Relaxed structures: Fm-3m Ir(111) on Fm-3m Au(110)

13 cells of Ir(111) on 7 of Au(110), with [2-31] along [1-11]; the film is strained by +2.1% and −0.9% in the plane and −0.2% along its normal. The learned potential PET-MAD placed the film on the substrate, for up to three pairs of terminations. DFT then relaxed up to 6 Å on each side of the interface, with the rest of the substrate held and the rest of the film rigid, and the same atoms of each slab alone.

The interface (Au56Ir78), relaxed in r2SCAN+rVV10:
134
Lattice="-5.8147 4.1116 0 -8.722 -8.2232 0 0 0 38.4" pbc="T T F"
Au -10.17 -6.171 7.568
Au -7.262 -6.171 7.568
Au -10.17 -2.059 7.568
Au -7.262 -2.059 7.568
Au -4.355 -2.059 7.568
Au -7.262 2.052 7.568
Au -4.355 2.052 7.568
Au -11.625 -4.115 8.827
Au -8.717 -4.115 8.827
Au -5.81 -4.115 8.827
Au -8.717 -0.004 8.827
Au -5.81 -0.004 8.827
Au -2.903 -0.004 8.827
Au -5.81 4.108 8.827
Au -10.172 -6.169 10.411
Au -7.264 -6.169 10.411
Au -10.172 -2.057 10.411
Au -7.264 -2.057 10.411
Au -4.357 -2.057 10.411
Au -7.264 2.054 10.411
Au -4.357 2.054 10.411
Au -8.72 -8.223 11.825
Au -11.628 -4.111 11.825
Au -8.72 -4.111 11.825
Au -5.813 -4.111 11.825
Au -8.72 0.001 11.825
Au -5.813 0.001 11.825
Au -2.906 0.001 11.825
Au -10.175 -2.053 13.242
Au -10.2 -6.18 13.306
Au -7.284 -6.179 13.274
Au -7.257 -2.041 13.275
Au -4.355 -2.042 13.316
Au -4.378 2.049 13.308
Au -7.275 2.062 13.313
Au -11.676 -4.129 14.713
Au -8.74 -4.128 14.686
Au -5.807 -4.115 14.695
Au -8.701 0.025 14.732
Au -0.052 -0.006 14.735
Au -5.805 0.02 14.753
Au -2.932 0.003 14.758
Au -10.177 -2.079 16.044
Au -7.361 -6.159 16.14
Au -7.206 -2.091 16.13
Au -10.264 -6.113 16.267
Au -4.344 -2.115 16.296
Au -7.3 2.063 16.315
Au -4.426 2.103 16.288
Au -5.829 -4.309 17.542
Au -8.677 -3.982 17.532
Au -8.742 -8.122 17.563
Au -11.58 -3.935 17.555
Au -8.8 -0.218 17.575
Au -5.939 -0.081 17.583
Au -3.018 0.029 17.57
Ir -11.474 -2.265 19.818
Ir -8.778 -1.975 19.805
Ir -6.087 -1.656 19.833
Ir -3.409 -1.347 19.85
Ir -8.339 -6.691 19.858
Ir -12.609 -4.816 19.854
Ir -9.922 -4.493 19.855
Ir -7.218 -4.157 19.865
Ir -4.509 -3.825 19.857
Ir -7.627 0.598 19.858
Ir -4.945 0.912 19.868
Ir -2.28 1.229 19.869
Ir -6.554 3.082 19.861
Ir -9.747 -6.041 22.007
Ir -7.066 -5.731 21.999
Ir -14.015 -4.152 22.017
Ir -11.329 -3.826 22.003
Ir -8.64 -3.513 21.998
Ir -5.946 -3.203 21.999
Ir -3.255 -2.89 22.002
Ir -10.2 -1.31 21.99
Ir -7.521 -1.002 21.997
Ir -4.839 -0.687 22.009
Ir -2.159 -0.364 22.016
Ir -6.385 1.539 22.009
Ir -3.704 1.863 22.011
Ir -11.18 -5.404 24.215
Ir -8.498 -5.091 24.215
Ir -5.816 -4.78 24.21
Ir -12.761 -3.197 24.212
Ir -10.077 -2.882 24.209
Ir -7.388 -2.568 24.209
Ir -4.698 -2.253 24.212
Ir -8.95 -0.359 24.208
Ir -6.27 -0.045 24.208
Ir -3.59 0.275 24.21
Ir -0.907 0.596 24.213
Ir -7.825 2.178 24.214
Ir -5.14 2.499 24.215
Ir -8.36 -6.663 26.421
Ir -12.61 -4.766 26.421
Ir -9.926 -4.45 26.421
Ir -7.242 -4.133 26.421
Ir -4.559 -3.817 26.421
Ir -11.491 -2.236 26.421
Ir -8.808 -1.919 26.421
Ir -6.124 -1.603 26.421
Ir -3.44 -1.287 26.421
Ir -7.689 0.611 26.421
Ir -5.006 0.927 26.421
Ir -2.322 1.243 26.421
Ir -6.571 3.141 26.421
Ir -9.787 -6.024 28.614
Ir -7.104 -5.708 28.614
Ir -14.037 -4.127 28.614
Ir -11.353 -3.811 28.614
Ir -8.669 -3.494 28.614
Ir -5.986 -3.178 28.614
Ir -3.302 -2.862 28.614
Ir -10.235 -1.28 28.614
Ir -7.551 -0.964 28.614
Ir -4.867 -0.648 28.614
Ir -2.183 -0.331 28.614
Ir -6.433 1.566 28.614
Ir -3.749 1.883 28.614
Ir -11.215 -5.387 30.766
Ir -8.531 -5.071 30.766
Ir -5.848 -4.755 30.766
Ir -12.781 -3.173 30.766
Ir -10.097 -2.857 30.766
Ir -7.413 -2.541 30.766
Ir -4.729 -2.224 30.766
Ir -2.046 -1.908 30.766
Ir -8.979 -0.327 30.766
Ir -6.295 -0.01 30.766
Ir -3.611 0.306 30.766
Ir -0.927 0.622 30.766
Ir -5.177 2.52 30.766

The strained slab of Fm-3m Ir(111) alone (Ir78), relaxed in r2SCAN+rVV10:
78
Lattice="-5.8147 4.1116 0 -8.722 -8.2232 0 0 0 24" pbc="T T F"
Ir -8.34 -6.716 6.556
Ir -12.589 -4.818 6.556
Ir -9.905 -4.502 6.556
Ir -7.221 -4.186 6.556
Ir -4.538 -3.869 6.556
Ir -11.471 -2.288 6.556
Ir -8.787 -1.972 6.556
Ir -6.103 -1.656 6.556
Ir -3.42 -1.339 6.556
Ir -7.669 0.558 6.556
Ir -4.985 0.875 6.556
Ir -2.301 1.191 6.556
Ir -6.551 3.089 6.556
Ir -9.767 -6.068 8.707
Ir -7.083 -5.752 8.707
Ir -14.016 -4.17 8.707
Ir -11.332 -3.854 8.707
Ir -8.649 -3.538 8.707
Ir -5.965 -3.221 8.707
Ir -3.281 -2.905 8.707
Ir -10.214 -1.324 8.707
Ir -7.531 -1.008 8.707
Ir -4.847 -0.691 8.707
Ir -2.163 -0.375 8.707
Ir -6.412 1.523 8.707
Ir -3.729 1.839 8.707
Ir -11.202 -5.432 10.903
Ir -8.518 -5.116 10.903
Ir -5.834 -4.8 10.903
Ir -12.767 -3.218 10.903
Ir -10.084 -2.902 10.903
Ir -7.4 -2.586 10.903
Ir -4.716 -2.269 10.903
Ir -8.965 -0.372 10.903
Ir -6.282 -0.055 10.903
Ir -3.598 0.261 10.903
Ir -0.914 0.577 10.903
Ir -7.847 2.158 10.903
Ir -5.163 2.475 10.903
Ir -8.369 -6.674 13.117
Ir -12.618 -4.777 13.117
Ir -9.935 -4.46 13.117
Ir -7.251 -4.144 13.117
Ir -4.567 -3.828 13.117
Ir -11.5 -2.246 13.117
Ir -8.816 -1.93 13.117
Ir -6.133 -1.614 13.117
Ir -3.449 -1.298 13.117
Ir -7.698 0.6 13.117
Ir -5.015 0.916 13.117
Ir -2.331 1.233 13.117
Ir -6.58 3.13 13.117
Ir -9.796 -6.035 15.31
Ir -7.112 -5.719 15.31
Ir -14.045 -4.138 15.31
Ir -11.362 -3.821 15.31
Ir -8.678 -3.505 15.31
Ir -5.994 -3.189 15.31
Ir -3.311 -2.872 15.31
Ir -10.243 -1.291 15.31
Ir -7.56 -0.975 15.31
Ir -4.876 -0.659 15.31
Ir -2.192 -0.342 15.31
Ir -6.442 1.555 15.31
Ir -3.758 1.872 15.31
Ir -11.224 -5.398 17.462
Ir -8.54 -5.082 17.462
Ir -5.856 -4.765 17.462
Ir -12.789 -3.184 17.462
Ir -10.106 -2.868 17.462
Ir -7.422 -2.551 17.462
Ir -4.738 -2.235 17.462
Ir -2.054 -1.919 17.462
Ir -8.987 -0.337 17.462
Ir -6.304 -0.021 17.462
Ir -3.62 0.295 17.462
Ir -0.936 0.611 17.462
Ir -5.186 2.509 17.462
